Relaxed point defects in LiNbO3 (R-3)

Each is one defect in a periodic cell, named by the atoms that it adds and removes. Nearby atoms may have rearranged, and its site needn't be the most stable one. Unless it was free, the lattice is the bulk crystal's, which may come from another functional.

O in place of one Li atom (Li15Nb16O49, charge -4, atomic moments summing to 0.9 μB), loosely relaxed in r2SCAN:
80
Lattice="-5.2089 -9.0221 0 -10.4179 0 0 -5.2089 -3.0074 -9.479" pbc="T T T"
Nb -10.454 -9.001 -9.193
Nb -12.989 -4.509 -9.187
Nb -7.81 -4.532 -9.238
Nb -15.588 -9.02 -9.136
O -9.265 -10.24 -8.393
O -17.33 -9.164 -8.372
O -12.144 -9.184 -8.37
O -9.716 -7.399 -8.423
O -6.781 -5.952 -8.434
O -11.982 -5.929 -8.422
O -14.644 -4.845 -8.378
O -9.59 -4.692 -8.442
O -12.284 -2.926 -8.401
O -14.647 -10.439 -8.33
O -14.884 -7.443 -8.345
O -7.392 -2.911 -8.293
Li -12.969 -7.488 -7.385
Li -7.848 -7.488 -7.403
Li -10.407 -3.059 -7.401
Li -13.056 -10.631 -6.821
Li -18.314 -10.444 -6.844
Li -15.515 -5.988 -6.837
O -5.226 -2.968 -6.849
Li -10.415 -6.006 -6.74
O -16.241 -10.632 -5.874
O -8.786 -8.818 -5.885
O -13.933 -8.745 -5.877
O -16.712 -7.691 -5.884
O -13.66 -6.028 -5.88
O -8.816 -3.197 -5.861
O -11.474 -7.517 -5.779
O -8.58 -6.177 -5.779
O -11.195 -4.355 -5.769
O -6.112 -4.871 -5.678
O -13.559 -2.858 -5.677
O -11.61 -10.301 -5.628
Nb -15.631 -9.027 -5.07
Nb -5.214 -2.995 -5.086
Nb -10.466 -9.009 -4.957
Nb -7.787 -4.554 -4.958
Nb -13 -4.465 -4.956
Nb -7.852 -7.557 -4.408
Nb -13.037 -7.46 -4.406
Nb -10.362 -3.034 -4.399
O -4.199 -4.369 -3.825
O -6.894 -3.219 -3.806
O -4.536 -1.445 -3.822
O -6.808 -8.989 -3.649
O -14.8 -7.657 -3.646
O -9.652 -1.404 -3.646
O -12.052 -8.783 -3.473
O -9.555 -7.715 -3.54
O -7.181 -6.045 -3.484
O -12.333 -5.909 -3.529
O -9.371 -4.423 -3.526
O -12.016 -3.209 -3.482
Li -5.192 -5.805 -2.854
Li -2.788 -1.597 -2.864
Li -7.639 -1.614 -2.843
Li -10.404 -6.008 -2.616
Li -15.604 -9.021 -2.063
Li -10.462 -8.973 -2.02
Li -7.841 -4.588 -1.99
Li -12.922 -4.515 -2.029
O -8.578 -9.143 -1.227
O -14.038 -6.09 -1.21
O -5.943 -4.609 -1.155
O -3.459 -2.871 -1.233
O -8.66 -2.838 -1.189
O -6.225 -1.604 -1.198
O -13.751 -9.077 -1.104
O -6.065 -7.414 -1.074
O -11.289 -7.317 -1.106
O -8.833 -6.155 -1.077
O -11.058 -4.608 -1.135
O -11.368 -1.548 -1.094
Nb -13.045 -7.472 -0.352
Nb -5.163 -2.993 -0.413
Nb -7.8 -7.642 -0.315
Nb -10.377 -2.99 -0.336

O in place of one Nb atom (Li16Nb15O49, charge +1, atomic moments summing to 1.7 μB), loosely relaxed in r2SCAN:
80
Lattice="-5.2089 -9.0221 0 -10.4179 0 0 -5.2089 -3.0074 -9.479" pbc="T T T"
Nb -10.431 -9.007 -9.153
Nb -12.988 -4.478 -9.152
Nb -15.628 -9.008 -9.113
Nb -7.812 -4.489 -9.124
O -14.604 -10.414 -8.352
O -9.38 -10.382 -8.375
O -12.173 -9.171 -8.418
O -9.733 -7.417 -8.384
O -11.972 -5.894 -8.393
O -14.7 -4.707 -8.366
O -9.539 -4.692 -8.376
O -12.28 -2.892 -8.403
O -7.142 -2.894 -8.365
O -17.36 -9.186 -8.348
O -14.904 -7.421 -8.346
O -6.766 -5.879 -8.301
Li -12.998 -7.531 -7.443
Li -7.807 -7.512 -7.448
Li -10.437 -2.99 -7.447
Li -5.181 -2.96 -7.168
Li -13.077 -10.556 -6.814
Li -18.241 -10.448 -6.811
Li -15.485 -6.105 -6.81
Li -10.465 -6.014 -6.831
O -6.091 -4.534 -6.116
O -11.265 -10.511 -6.041
O -13.888 -3.05 -6.044
O -16.209 -10.633 -5.868
O -13.924 -8.732 -5.893
O -16.726 -7.697 -5.873
O -11.475 -7.564 -5.86
O -8.598 -6.14 -5.881
O -11.226 -4.313 -5.861
O -8.779 -8.896 -5.801
O -13.718 -5.993 -5.801
O -8.739 -3.17 -5.808
Nb -10.62 -9.099 -5.137
Nb -15.6 -9 -5.088
Nb -7.789 -4.68 -5.096
Nb -12.98 -4.314 -5.14
Nb -7.903 -7.701 -4.387
Nb -13.058 -7.376 -4.397
Nb -10.305 -2.985 -4.413
O -5.209 -3.034 -3.933
O -12.039 -8.88 -3.66
O -7.15 -6.008 -3.681
O -6.793 -8.991 -3.594
O -14.779 -7.675 -3.623
O -9.182 -4.321 -3.562
O -4.437 -4.152 -3.636
O -12.074 -3.173 -3.646
O -6.562 -3.161 -3.644
O -4.642 -1.811 -3.61
O -9.669 -1.396 -3.612
O -9.552 -7.91 -3.512
O -12.466 -5.822 -3.514
Li -5.386 -6.13 -2.651
Li -10.431 -5.995 -2.582
Li -2.404 -1.599 -2.612
Li -7.82 -1.296 -2.644
Li -15.617 -9.006 -2.029
Li -10.453 -8.888 -1.932
Li -7.889 -4.583 -1.932
Li -12.897 -4.534 -1.931
O -5.923 -4.576 -1.164
O -6.213 -1.582 -1.162
O -13.711 -9.079 -1.136
O -8.512 -9.125 -1.12
O -11.315 -7.266 -1.12
O -6.101 -7.323 -1.145
O -14.072 -6.092 -1.14
O -8.868 -6.137 -1.132
O -11.076 -4.568 -1.099
O -8.67 -2.795 -1.144
O -3.447 -2.838 -1.122
O -11.427 -1.601 -1.102
Nb -5.198 -2.996 -0.379
Nb -13.044 -7.484 -0.34
Nb -7.819 -7.522 -0.345
Nb -10.367 -2.97 -0.314

O in place of one Nb atom (Li16Nb15O49, charge -1), loosely relaxed in r2SCAN:
80
Lattice="-5.2089 -9.0221 0 -10.4179 0 0 -5.2089 -3.0074 -9.479" pbc="T T T"
Nb -15.626 -9.022 -9.132
Nb -10.438 -9.014 -9.138
Nb -13.005 -4.495 -9.138
Nb -7.809 -4.533 -9.138
O -14.612 -10.437 -8.367
O -9.375 -10.394 -8.388
O -17.359 -9.191 -8.368
O -12.184 -9.181 -8.415
O -14.908 -7.436 -8.369
O -9.734 -7.429 -8.365
O -6.791 -5.959 -8.414
O -11.986 -5.899 -8.365
O -14.734 -4.727 -8.389
O -9.534 -4.712 -8.364
O -12.278 -2.9 -8.414
O -7.145 -2.92 -8.389
Li -12.998 -7.531 -7.401
Li -7.811 -7.491 -7.403
Li -10.441 -3.019 -7.401
Li -5.211 -3.005 -7.075
Li -13.097 -10.544 -6.803
Li -18.21 -10.448 -6.8
Li -15.572 -6.069 -6.803
Li -10.417 -6.013 -6.707
O -11.269 -10.484 -6.103
O -6.12 -4.517 -6.099
O -13.866 -3.04 -6.101
O -16.247 -10.623 -5.894
O -13.93 -8.756 -5.894
O -16.706 -7.683 -5.894
O -8.779 -8.885 -5.817
O -11.458 -7.581 -5.813
O -8.539 -6.133 -5.813
O -13.722 -5.998 -5.815
O -11.259 -4.327 -5.813
O -8.754 -3.159 -5.819
Nb -10.573 -9.161 -5.115
Nb -15.628 -9.021 -5.087
Nb -7.618 -4.573 -5.114
Nb -13.07 -4.305 -5.112
Nb -7.908 -7.594 -4.408
Nb -13.04 -7.402 -4.407
Nb -10.31 -3.053 -4.41
O -5.213 -3.007 -4.135
O -6.8 -8.951 -3.629
O -12.047 -8.897 -3.64
O -14.77 -7.681 -3.63
O -7.113 -5.985 -3.639
O -4.348 -4.107 -3.634
O -12.099 -3.166 -3.636
O -6.602 -3.208 -3.634
O -4.696 -1.712 -3.638
O -9.687 -1.415 -3.633
O -9.54 -7.878 -3.51
O -12.47 -5.848 -3.507
O -9.249 -4.325 -3.51
Li -5.323 -6.035 -2.69
Li -2.516 -1.586 -2.683
Li -7.765 -1.412 -2.697
Li -10.418 -6.013 -2.611
Li -15.621 -9.018 -2.093
Li -10.485 -8.925 -1.992
Li -7.859 -4.613 -1.995
Li -12.907 -4.5 -1.992
O -13.723 -9.091 -1.134
O -8.519 -9.139 -1.138
O -11.313 -7.295 -1.132
O -6.096 -7.336 -1.138
O -8.861 -6.151 -1.133
O -14.074 -6.091 -1.138
O -11.077 -4.596 -1.131
O -5.927 -4.595 -1.119
O -8.657 -2.809 -1.14
O -3.47 -2.834 -1.119
O -11.43 -1.609 -1.137
O -6.226 -1.586 -1.12
Nb -7.816 -7.554 -0.354
Nb -13.051 -7.492 -0.352
Nb -10.382 -2.99 -0.354
Nb -5.207 -3.004 -0.36

O in place of one Nb atom (Li16Nb15O49, charge -3), loosely relaxed in r2SCAN:
80
Lattice="-5.2089 -9.0221 0 -10.4179 0 0 -5.2089 -3.0074 -9.479" pbc="T T T"
Nb -10.411 -9.013 -9.169
Nb -15.629 -9.024 -9.142
Nb -13.025 -4.538 -9.123
Nb -7.848 -4.514 -9.144
O -14.599 -10.428 -8.377
O -9.379 -10.39 -8.37
O -17.35 -9.21 -8.358
O -12.161 -9.166 -8.439
O -14.938 -7.436 -8.363
O -9.698 -7.415 -8.446
O -11.988 -5.954 -8.421
O -6.828 -5.94 -8.409
O -14.76 -4.736 -8.371
O -9.576 -4.7 -8.405
O -12.319 -2.939 -8.372
O -7.162 -2.915 -8.389
Li -12.942 -7.513 -7.36
Li -7.798 -7.472 -7.369
Li -10.519 -3.051 -7.351
Li -5.178 -3.002 -7.033
Li -13.111 -10.553 -6.787
Li -18.23 -10.466 -6.728
Li -15.505 -6.069 -6.75
Li -10.425 -5.962 -6.589
O -11.276 -10.509 -6.131
O -13.934 -8.796 -5.956
O -6.049 -4.495 -6.041
O -13.952 -2.969 -5.987
O -16.275 -10.609 -5.918
O -16.683 -7.661 -5.885
O -11.419 -7.63 -5.868
O -13.6 -6.034 -5.916
O -8.758 -8.862 -5.814
O -8.495 -6.049 -5.792
O -11.252 -4.304 -5.79
O -8.733 -3.141 -5.83
Nb -10.557 -9.219 -5.116
Nb -15.588 -9.034 -5.091
Nb -7.546 -4.464 -5.056
Nb -13.242 -4.294 -4.97
Nb -10.376 -3.114 -4.454
Nb -7.881 -7.524 -4.42
Nb -12.975 -7.34 -4.449
O -12.096 -8.905 -3.714
O -14.713 -7.688 -3.66
O -9.734 -1.415 -3.663
O -6.799 -8.896 -3.617
O -12.08 -5.993 -3.56
O -7.071 -5.921 -3.62
O -14.364 -4.729 -3.588
O -12.119 -3.125 -3.61
O -6.921 -2.968 -3.561
O -9.516 -7.791 -3.532
O -9.297 -4.342 -3.517
O -4.882 -1.465 -3.493
O -5.431 -2.829 -3.386
Li -5.165 -5.975 -2.809
Li -7.876 -1.373 -2.799
Li -10.313 -6.029 -2.726
Li -2.448 -1.524 -2.675
Li -15.614 -8.975 -2.149
Li -10.482 -9.001 -2.103
Li -12.995 -4.631 -2.141
Li -7.824 -4.462 -2.083
O -5.928 -4.614 -1.169
O -3.467 -2.798 -1.158
O -13.748 -9.115 -1.112
O -8.511 -9.114 -1.142
O -11.298 -7.357 -1.094
O -6.076 -7.354 -1.134
O -14.035 -6.14 -1.124
O -8.852 -6.129 -1.133
O -11.113 -4.602 -1.111
O -8.7 -2.825 -1.109
O -11.445 -1.592 -1.13
O -6.262 -1.553 -1.091
Nb -5.216 -3.005 -0.459
Nb -7.805 -7.528 -0.36
Nb -13.03 -7.541 -0.326
Nb -10.433 -2.994 -0.344

O in place of one Nb atom (Li16Nb15O49, charge -5), loosely relaxed in r2SCAN:
80
Lattice="-5.2089 -9.0221 0 -10.4179 0 0 -5.2089 -3.0074 -9.479" pbc="T T T"
Nb -10.362 -8.806 -9.193
Nb -15.604 -8.984 -9.144
Nb -12.942 -4.471 -9.123
Nb -7.777 -4.458 -9.132
O -9.567 -4.58 -8.578
O -9.591 -7.269 -8.501
O -11.921 -5.909 -8.531
O -14.57 -10.37 -8.357
O -9.363 -10.226 -8.376
O -17.323 -9.117 -8.358
O -12.095 -9.049 -8.425
O -14.88 -7.399 -8.367
O -6.754 -5.876 -8.374
O -14.688 -4.722 -8.365
O -7.086 -2.832 -8.359
O -12.33 -2.842 -8.33
Li -12.981 -7.507 -7.385
Li -7.758 -7.346 -7.411
Li -10.494 -3.058 -7.377
Li -5.29 -3.061 -6.966
Li -15.581 -6.111 -6.756
Li -13.166 -10.645 -6.718
Li -18.263 -10.537 -6.735
Li -10.425 -6.066 -6.603
O -16.353 -10.652 -5.966
O -11.341 -10.63 -5.979
O -6.079 -4.55 -6.045
O -14.025 -3.038 -6.037
O -13.955 -8.908 -5.91
O -16.673 -7.71 -5.908
O -13.601 -6.169 -5.934
O -11.368 -4.403 -5.865
O -8.894 -3.286 -5.94
O -11.378 -7.763 -5.803
O -8.548 -6.206 -5.829
O -8.785 -9.024 -5.731
Nb -15.66 -9.124 -5.085
Nb -10.553 -9.357 -4.986
Nb -7.563 -4.465 -4.994
Nb -13.329 -4.37 -5.011
Nb -12.994 -7.463 -4.455
Nb -7.949 -7.548 -4.461
Nb -10.426 -3.25 -4.519
O -14.485 -4.819 -3.678
O -12.215 -3.208 -3.687
O -9.807 -1.555 -3.697
O -12.09 -9.023 -3.643
O -6.803 -8.932 -3.644
O -14.717 -7.787 -3.638
O -7.097 -6.011 -3.635
O -9.564 -4.588 -3.577
O -7.321 -3.267 -3.648
O -9.554 -7.743 -3.51
O -12.183 -6.086 -3.538
O -4.483 -1.284 -3.244
Li -7.816 -1.61 -2.865
Li -5.226 -6.037 -2.827
O -5.06 -2.574 -2.822
Li -2.534 -1.536 -2.761
Li -10.407 -6.104 -2.727
Li -12.979 -4.556 -2.19
Li -7.878 -4.457 -2.161
Li -15.616 -8.966 -2.135
Li -10.452 -8.852 -2.067
O -6.031 -7.244 -1.151
O -5.888 -4.505 -1.222
O -13.802 -9.013 -1.057
O -8.418 -9.011 -1.108
O -11.29 -7.283 -1.079
O -8.811 -6.074 -1.111
O -13.995 -6.037 -1.143
O -11.08 -4.531 -1.099
O -8.648 -2.761 -1.142
O -3.218 -2.743 -1.124
O -11.341 -1.492 -1.081
O -6.27 -1.268 -1.073
Nb -5.127 -2.804 -0.779
Nb -13.053 -7.459 -0.305
Nb -7.722 -7.443 -0.324
Nb -10.359 -2.935 -0.336

O in place of one Nb atom (Li16Nb15O49, charge +2, atomic moments summing to 2.5 μB), loosely relaxed in r2SCAN:
80
Lattice="-5.2089 -9.0221 0 -10.4179 0 0 -5.2089 -3.0074 -9.479" pbc="T T T"
Nb -12.984 -4.482 -9.154
Nb -15.621 -9.011 -9.098
Nb -10.411 -9.016 -9.13
Nb -7.803 -4.527 -9.122
O -9.365 -10.403 -8.374
O -9.72 -7.419 -8.381
O -11.967 -5.9 -8.395
O -14.7 -4.706 -8.37
O -9.546 -4.706 -8.391
O -12.271 -2.896 -8.41
O -7.141 -2.927 -8.356
O -14.602 -10.43 -8.34
O -17.354 -9.198 -8.344
O -12.134 -9.225 -8.302
O -14.905 -7.42 -8.333
O -6.76 -5.894 -8.294
Li -13.014 -7.512 -7.47
Li -7.802 -7.519 -7.472
Li -10.437 -3.005 -7.475
Li -5.157 -3.002 -7.295
Li -10.441 -5.964 -6.894
Li -13.145 -10.593 -6.838
Li -18.248 -10.459 -6.834
Li -15.49 -6.096 -6.834
O -11.252 -10.488 -6.121
O -6.099 -4.512 -6.093
O -13.919 -3.059 -6.037
O -16.214 -10.632 -5.864
O -13.916 -8.726 -5.868
O -11.429 -7.518 -5.884
O -8.591 -6.13 -5.886
O -11.243 -4.302 -5.869
O -8.772 -8.868 -5.814
O -16.728 -7.704 -5.846
O -13.723 -6.008 -5.809
O -8.761 -3.17 -5.826
Nb -15.591 -9.025 -5.069
Nb -10.573 -8.952 -5.106
Nb -7.81 -4.662 -5.096
Nb -12.995 -4.317 -5.143
Nb -7.835 -7.681 -4.395
Nb -13.115 -7.353 -4.382
Nb -10.323 -2.987 -4.414
O -5.231 -3.021 -3.95
O -12.035 -8.849 -3.688
O -7.15 -6.008 -3.672
O -4.481 -4.139 -3.656
O -12.085 -3.17 -3.653
O -6.591 -3.114 -3.714
O -4.652 -1.804 -3.687
O -6.784 -8.988 -3.577
O -9.559 -7.946 -3.56
O -14.797 -7.664 -3.593
O -9.185 -4.318 -3.568
O -9.673 -1.397 -3.613
O -12.489 -5.807 -3.518
Li -5.4 -6.119 -2.6
Li -10.424 -5.992 -2.552
Li -2.419 -1.612 -2.588
Li -7.812 -1.283 -2.631
Li -15.62 -9.019 -1.977
Li -10.439 -8.901 -1.895
Li -7.891 -4.575 -1.89
Li -12.902 -4.537 -1.896
O -6.214 -1.594 -1.175
O -13.701 -9.085 -1.14
O -8.505 -9.122 -1.125
O -11.296 -7.27 -1.119
O -6.098 -7.321 -1.105
O -14.066 -6.092 -1.124
O -8.847 -6.139 -1.097
O -11.068 -4.583 -1.091
O -5.933 -4.603 -1.133
O -8.668 -2.8 -1.143
O -3.449 -2.838 -1.131
O -11.433 -1.616 -1.097
Nb -5.202 -3.005 -0.384
Nb -7.818 -7.551 -0.318
Nb -13.029 -7.488 -0.346
Nb -10.36 -2.982 -0.315

O in place of one Nb atom (Li16Nb15O49, charge -2, atomic moments summing to 0.9 μB), loosely relaxed in r2SCAN:
80
Lattice="-5.2089 -9.0221 0 -10.4179 0 0 -5.2089 -3.0074 -9.479" pbc="T T T"
Nb -10.429 -9.016 -9.176
Nb -15.631 -9.02 -9.135
Nb -13.022 -4.517 -9.123
Nb -7.833 -4.519 -9.138
O -14.605 -10.428 -8.374
O -9.385 -10.387 -8.387
O -17.358 -9.201 -8.361
O -12.174 -9.169 -8.443
O -14.928 -7.432 -8.365
O -9.719 -7.429 -8.411
O -11.989 -5.918 -8.378
O -6.813 -5.945 -8.411
O -14.753 -4.733 -8.373
O -9.549 -4.704 -8.36
O -12.326 -2.917 -8.375
O -7.155 -2.913 -8.39
Li -12.978 -7.518 -7.396
Li -7.797 -7.486 -7.399
Li -10.507 -3.039 -7.374
Li -5.203 -3.005 -7.06
Li -13.111 -10.568 -6.798
Li -18.211 -10.459 -6.76
Li -15.525 -6.073 -6.77
Li -10.461 -5.946 -6.659
O -11.263 -10.492 -6.151
O -6.06 -4.498 -6.045
O -13.951 -2.961 -6.001
O -16.258 -10.62 -5.917
O -13.916 -8.804 -5.942
O -16.676 -7.687 -5.869
O -11.423 -7.618 -5.9
O -13.628 -6.033 -5.882
O -8.745 -8.89 -5.797
O -8.492 -6.094 -5.849
O -11.27 -4.304 -5.781
O -8.719 -3.15 -5.811
Nb -10.578 -9.171 -5.156
Nb -15.571 -9.056 -5.085
Nb -7.593 -4.562 -5.106
Nb -13.243 -4.279 -4.983
Nb -12.98 -7.35 -4.452
Nb -7.87 -7.577 -4.411
Nb -10.368 -3.132 -4.449
O -12.024 -8.907 -3.699
O -6.766 -2.858 -3.672
O -9.727 -1.427 -3.656
O -6.791 -8.92 -3.596
O -14.696 -7.695 -3.645
O -7.086 -5.933 -3.637
O -4.014 -4.614 -3.591
O -12.114 -3.139 -3.602
O -4.756 -1.625 -3.59
O -9.513 -7.809 -3.532
O -12.166 -5.979 -3.538
O -9.27 -4.351 -3.519
O -5.443 -2.791 -3.269
Li -5.161 -5.976 -2.807
Li -7.908 -1.31 -2.763
Li -10.358 -6.032 -2.691
Li -2.433 -1.549 -2.656
Li -15.625 -8.992 -2.116
Li -10.462 -8.935 -2.055
Li -13.018 -4.582 -2.115
Li -7.884 -4.557 -2.022
O -5.933 -4.582 -1.158
O -13.734 -9.107 -1.133
O -8.524 -9.125 -1.14
O -11.305 -7.332 -1.101
O -6.095 -7.34 -1.149
O -14.053 -6.122 -1.136
O -8.861 -6.139 -1.135
O -11.1 -4.598 -1.119
O -8.679 -2.815 -1.122
O -3.484 -2.8 -1.137
O -11.44 -1.593 -1.13
O -6.235 -1.549 -1.079
Nb -7.814 -7.538 -0.362
Nb -10.414 -2.993 -0.354
Nb -5.217 -3.002 -0.381
Nb -13.043 -7.52 -0.34

O in place of one Nb atom (Li16Nb15O49, charge -4, atomic moments summing to 0.9 μB), loosely relaxed in r2SCAN:
80
Lattice="-5.2089 -9.0221 0 -10.4179 0 0 -5.2089 -3.0074 -9.479" pbc="T T T"
Nb -10.374 -8.896 -9.187
Nb -15.605 -8.993 -9.139
Nb -12.979 -4.493 -9.141
Nb -7.796 -4.461 -9.116
O -9.641 -7.31 -8.505
O -11.933 -5.916 -8.511
O -9.566 -4.622 -8.501
O -14.57 -10.381 -8.358
O -9.355 -10.286 -8.377
O -17.329 -9.155 -8.37
O -12.11 -9.087 -8.428
O -14.897 -7.406 -8.362
O -6.775 -5.887 -8.377
O -14.702 -4.722 -8.365
O -12.309 -2.885 -8.371
O -7.104 -2.855 -8.356
Li -12.997 -7.506 -7.383
Li -7.771 -7.368 -7.395
Li -10.487 -3.069 -7.366
Li -5.263 -3.049 -6.992
Li -18.246 -10.517 -6.75
Li -13.167 -10.621 -6.719
Li -15.589 -6.103 -6.733
Li -10.413 -6.009 -6.601
O -16.341 -10.639 -5.971
O -11.312 -10.59 -6.027
O -6.052 -4.516 -6.015
O -14.001 -3.012 -6.026
O -13.954 -8.879 -5.9
O -16.675 -7.698 -5.904
O -11.406 -7.709 -5.874
O -13.654 -6.125 -5.884
O -8.869 -3.26 -5.909
O -8.772 -8.975 -5.784
O -8.525 -6.17 -5.817
O -11.37 -4.375 -5.841
Nb -10.556 -9.256 -5.088
Nb -15.666 -9.12 -5.083
Nb -7.542 -4.433 -4.968
Nb -13.315 -4.339 -4.994
Nb -13.01 -7.455 -4.45
Nb -7.93 -7.508 -4.465
Nb -10.414 -3.24 -4.499
O -12.037 -9.002 -3.671
O -12.189 -3.178 -3.658
O -9.797 -1.529 -3.689
O -6.799 -8.917 -3.647
O -14.714 -7.753 -3.621
O -7.081 -5.99 -3.615
O -4.041 -4.663 -3.582
O -9.543 -4.568 -3.558
O -7.276 -3.244 -3.599
O -9.547 -7.768 -3.536
O -12.209 -6.068 -3.541
O -4.453 -1.342 -3.323
O -5.037 -2.552 -3.03
Li -7.867 -1.58 -2.873
Li -5.202 -5.987 -2.821
Li -10.413 -6.11 -2.737
Li -2.442 -1.512 -2.71
Li -12.985 -4.558 -2.168
Li -15.617 -8.968 -2.139
Li -10.433 -8.882 -2.068
Li -7.882 -4.46 -2.137
O -5.886 -4.54 -1.217
O -13.761 -9.053 -1.095
O -8.454 -9.044 -1.104
O -11.279 -7.308 -1.095
O -6.044 -7.276 -1.14
O -14.007 -6.077 -1.143
O -8.821 -6.088 -1.115
O -11.099 -4.552 -1.095
O -8.68 -2.778 -1.137
O -3.312 -2.767 -1.128
O -11.387 -1.523 -1.096
O -6.252 -1.421 -1.134
Nb -5.151 -2.896 -0.63
Nb -13.033 -7.485 -0.329
Nb -7.75 -7.464 -0.332
Nb -10.392 -2.953 -0.337

Li in place of one O atom (Li17Nb16O47, charge +1), loosely relaxed in r2SCAN:
80
Lattice="-5.2089 -9.0221 0 -10.4179 0 0 -5.2089 -3.0074 -9.479" pbc="T T T"
Nb -15.642 -9.031 -9.181
Nb -10.431 -9.036 -9.151
Nb -13.008 -4.533 -9.061
Nb -7.809 -4.508 -9.138
O -14.632 -10.471 -8.447
O -12.177 -9.252 -8.4
O -17.354 -9.224 -8.375
O -14.923 -7.48 -8.36
O -9.734 -7.453 -8.353
O -6.766 -5.903 -8.352
O -7.115 -2.901 -8.388
O -9.434 -10.428 -8.334
O -11.971 -5.921 -8.294
O -14.747 -4.742 -8.31
O -9.516 -4.699 -8.329
O -12.339 -2.918 -8.321
Li -7.807 -7.529 -7.462
Li -5.155 -3.096 -7.488
Li -13.002 -7.558 -7.441
Li -10.455 -3.022 -7.442
Li -13.258 -10.518 -7.123
Li -18.22 -10.546 -6.787
Li -15.597 -5.999 -6.81
Li -10.439 -6.039 -6.776
O -13.86 -8.985 -5.851
O -8.621 -8.854 -5.874
O -11.446 -7.776 -5.898
O -16.62 -7.584 -5.874
O -13.681 -6.125 -5.865
O -8.486 -6.062 -5.875
O -6.089 -4.142 -5.865
O -14.022 -3.09 -5.894
O -16.34 -10.599 -5.834
O -11.279 -4.292 -5.818
O -8.78 -2.98 -5.849
Nb -15.617 -9.005 -5.089
Nb -13.075 -4.493 -5.069
Nb -7.82 -4.456 -5.111
Nb -10.282 -9.039 -5.015
Li -13.144 -10.489 -4.675
Nb -12.943 -7.518 -4.425
Nb -7.738 -7.459 -4.424
Nb -10.476 -3.019 -4.395
Nb -5.201 -2.948 -4.344
O -12.037 -9.046 -3.688
O -14.693 -7.709 -3.67
O -7.069 -5.853 -3.655
O -6.996 -2.998 -3.697
O -9.633 -1.426 -3.664
O -6.731 -8.87 -3.623
O -9.469 -7.749 -3.624
O -12.219 -5.981 -3.638
O -9.362 -4.379 -3.649
O -4.09 -4.413 -3.624
O -12.153 -3.178 -3.576
O -4.492 -1.398 -3.521
Li -10.389 -6.002 -2.7
Li -5.144 -6.018 -2.691
Li -2.589 -1.478 -2.659
Li -7.833 -1.491 -2.38
Li -15.599 -9.017 -2.051
Li -10.421 -9.078 -2.004
Li -13.012 -4.515 -2.042
Li -7.821 -4.496 -2.032
O -8.488 -9.142 -1.153
O -11.335 -7.356 -1.153
O -6.082 -7.316 -1.175
O -8.858 -6.133 -1.186
O -13.736 -9.139 -1.071
O -14.063 -6.138 -1.114
O -11.105 -4.597 -1.133
O -5.908 -4.577 -1.131
O -8.666 -2.824 -1.072
O -3.479 -2.828 -1.092
O -11.418 -1.616 -1.123
O -6.244 -1.607 -1.055
Nb -7.812 -7.526 -0.426
Nb -13.03 -7.535 -0.328
Nb -10.413 -3.011 -0.327
Nb -5.196 -3.019 -0.307

Li in place of one O atom (Li17Nb16O47, charge -1), loosely relaxed in r2SCAN:
80
Lattice="-5.2089 -9.0221 0 -10.4179 0 0 -5.2089 -3.0074 -9.479" pbc="T T T"
Nb -15.631 -9.034 -9.171
Nb -10.428 -9.042 -9.157
Nb -12.998 -4.535 -9.064
Nb -7.806 -4.51 -9.13
O -14.626 -10.478 -8.438
O -9.434 -10.452 -8.377
O -12.17 -9.256 -8.399
O -17.353 -9.217 -8.394
O -14.911 -7.475 -8.363
O -9.729 -7.459 -8.37
O -6.759 -5.903 -8.355
O -7.11 -2.9 -8.39
O -11.969 -5.933 -8.303
O -14.74 -4.735 -8.317
O -9.519 -4.697 -8.34
O -12.32 -2.923 -8.335
Li -12.99 -7.572 -7.363
Li -7.792 -7.606 -7.432
Li -5.101 -3.093 -7.411
Li -10.455 -3.038 -7.371
Li -13.285 -10.561 -7.078
Li -18.198 -10.547 -6.759
Li -15.571 -5.996 -6.771
Li -10.461 -6.037 -6.715
O -8.539 -8.924 -6.035
O -14.003 -3.092 -5.969
O -16.298 -10.571 -5.866
O -16.558 -7.541 -5.931
O -13.683 -6.105 -5.863
O -8.558 -6.087 -5.9
O -6.087 -4.14 -5.868
O -13.85 -8.966 -5.834
O -11.404 -7.712 -5.837
O -11.278 -4.292 -5.835
O -8.774 -3.004 -5.8
Nb -15.656 -8.936 -5.093
Nb -13.082 -4.468 -5.065
Nb -7.781 -4.567 -5.034
Nb -10.191 -8.958 -4.918
Li -13.144 -10.473 -4.683
Nb -7.962 -7.622 -4.551
Nb -12.927 -7.532 -4.404
Nb -10.426 -3.001 -4.42
Nb -5.214 -2.914 -4.374
O -6.78 -8.899 -3.674
O -14.714 -7.689 -3.661
O -7.116 -5.836 -3.69
O -6.997 -2.945 -3.703
O -12.107 -9.048 -3.619
O -12.238 -5.974 -3.608
O -9.385 -4.381 -3.612
O -4.084 -4.387 -3.626
O -12.139 -3.154 -3.609
O -9.644 -1.419 -3.632
O -4.439 -1.383 -3.513
O -9.594 -7.674 -3.389
Li -5.247 -6.041 -2.81
Li -10.393 -6.034 -2.72
Li -2.572 -1.47 -2.716
Li -7.806 -1.485 -2.408
Li -15.6 -9.016 -2.127
Li -10.397 -8.991 -2.061
Li -7.845 -4.551 -2.082
Li -13.008 -4.513 -2.106
O -6.079 -7.323 -1.182
O -8.486 -9.151 -1.137
O -13.731 -9.146 -1.071
O -11.327 -7.347 -1.126
O -14.059 -6.137 -1.121
O -8.84 -6.105 -1.139
O -11.11 -4.592 -1.119
O -5.916 -4.582 -1.13
O -8.66 -2.831 -1.067
O -3.465 -2.845 -1.084
O -11.412 -1.612 -1.116
O -6.236 -1.609 -1.053
Nb -7.805 -7.53 -0.431
Nb -13.035 -7.533 -0.332
Nb -10.409 -3.011 -0.325
Nb -5.189 -3.026 -0.316
